Relaxed crystal structures

V2PdAu2 (Immm), relaxed in r2SCAN:
{"group": "Immm", "cell": {"a": 2.865, "b": 3.884, "c": 14.157}, "sites": [["Pd", "2a", 0, 0, 0], ["V", "4i", 0, 0, 0.4048], ["Au", "4i", 0, 0, 0.1953]]}

TiPdAu3 (Cm), relaxed in r2SCAN:
{"group": "Cm", "cell": {"a": 9.075, "b": 3.924, "c": 6.435, "beta": 134.54}, "sites": [["Ti", "2a", 0, 0, 0], ["Pd", "2a", 0.3991, 0, 0.1834], ["Au", "2a", 0.6047, 0, 0.8058], ["Au", "2a", 0.2036, 0, 0.5973], ["Au", "2a", 0.7948, 0, 0.3895]]}

VPdAu (Imm2), relaxed in LDA:
{"group": "Imm2", "cell": {"a": 2.751, "b": 3.795, "c": 8.187}, "sites": [["V", "2a", 0, 0, 0], ["Pd", "2a", 0, 0, 0.3414], ["Au", "2a", 0, 0, 0.6667]]}

V2PdAu2 (C2/m), relaxed in r2SCAN:
{"group": "C2/m", "cell": {"a": 9.121, "b": 3.883, "c": 6.417, "beta": 136.02}, "sites": [["Pd", "2a", 0, 0, 0], ["V", "4i", 0.208, 0, 0.6081], ["Au", "4i", 0.4092, 0, 0.2079]]}

V2PdAu2 (C2/m), no spin, relaxed in r2SCAN:
{"group": "C2/m", "cell": {"a": 9.117, "b": 3.642, "c": 6.436, "beta": 134.68}, "sites": [["Pd", "2a", 0, 0, 0], ["V", "4i", 0.22, 0, 0.6056], ["Au", "4i", 0.4075, 0, 0.2132]]}

V3PdAu2 (C2/m), relaxed in r2SCAN:
{"group": "C2/m", "cell": {"a": 13.692, "b": 4.573, "c": 5.909, "beta": 89.77}, "sites": [["V", "4i", 0.9163, 0, 0.1248], ["V", "4i", 0.2538, 0, 0.1255], ["V", "4i", 0.5821, 0, 0.1244], ["Pd", "4i", 0.4188, 0, 0.3519], ["Au", "4i", 0.0824, 0, 0.3607], ["Au", "4i", 0.7495, 0, 0.3598]]}

VPdAu (Ama2), relaxed in r2SCAN:
{"group": "Ama2", "cell": {"a": 4.672, "b": 4.753, "c": 8.425}, "sites": [["V", "4b", 0.25, 0.2114, 0], ["Pd", "4b", 0.25, 0.2041, 0.341], ["Au", "4b", 0.25, 0.2083, 0.6659]]}

VPdAu (C2), relaxed in r2SCAN:
{"group": "C2", "cell": {"a": 4.842, "b": 8.303, "c": 4.927, "beta": 110.51}, "sites": [["V", "2a", 0, 0, 0], ["V", "2b", 0, 0.1808, 0.5], ["Pd", "2a", 0, 0.6708, 0], ["Pd", "2b", 0, 0.8517, 0.5], ["Au", "2a", 0, 0.3316, 0], ["Au", "2b", 0, 0.5163, 0.5]]}

V2Pd4Au3 (Immm), relaxed in r2SCAN:
{"group": "Immm", "cell": {"a": 2.809, "b": 3.836, "c": 25.996}, "sites": [["V", "4i", 0, 0, 0.3277], ["Pd", "4i", 0, 0, 0.12], ["Pd", "4i", 0, 0, 0.2231], ["Au", "2a", 0, 0, 0], ["Au", "4i", 0, 0, 0.4377]]}

V3PdAu2 (Pmmn), relaxed in r2SCAN:
{"group": "Pmmn", "origin": 2, "cell": {"a": 9.634, "b": 3.275, "c": 5.883}, "sites": [["V", "2a", 0.25, 0.25, 0.1276], ["V", "4f", 0.6015, 0.25, 0.1313], ["Pd", "2a", 0.25, 0.25, 0.6243], ["Au", "4f", 0.5773, 0.25, 0.6518]]}

VAu (P4/nmm), relaxed in r2SCAN:
{"group": "P4/nmm", "origin": 2, "cell": {"a": 3.291, "c": 5.919}, "sites": [["V", "2c", 0.25, 0.25, 0.1292], ["Au", "2c", 0.25, 0.25, 0.6426]]}

V5Pd2Au4 (I4/mmm), relaxed in r2SCAN:
{"group": "I4/mmm", "cell": {"a": 3.265, "c": 32.187}, "sites": [["V", "2a", 0, 0, 0], ["V", "4e", 0, 0, 0.3668], ["V", "4e", 0, 0, 0.1805], ["Pd", "4e", 0, 0, 0.4578], ["Au", "4e", 0, 0, 0.0913], ["Au", "4e", 0, 0, 0.2766]]}

V2PdAu2 (C2/m), relaxed in r2SCAN:
{"group": "C2/m", "cell": {"a": 11.88, "b": 2.902, "c": 6.823, "beta": 138}, "sites": [["Pd", "2a", 0, 0, 0], ["V", "4i", 0.2038, 0, 0.5989], ["Au", "4i", 0.4041, 0, 0.2055]]}

CoPd2Au2 (I4/mmm), relaxed in r2SCAN:
{"group": "I4/mmm", "cell": {"a": 2.82, "c": 19.303}, "sites": [["Co", "2a", 0, 0, 0], ["Pd", "4e", 0, 0, 0.4138], ["Au", "4e", 0, 0, 0.1937]]}
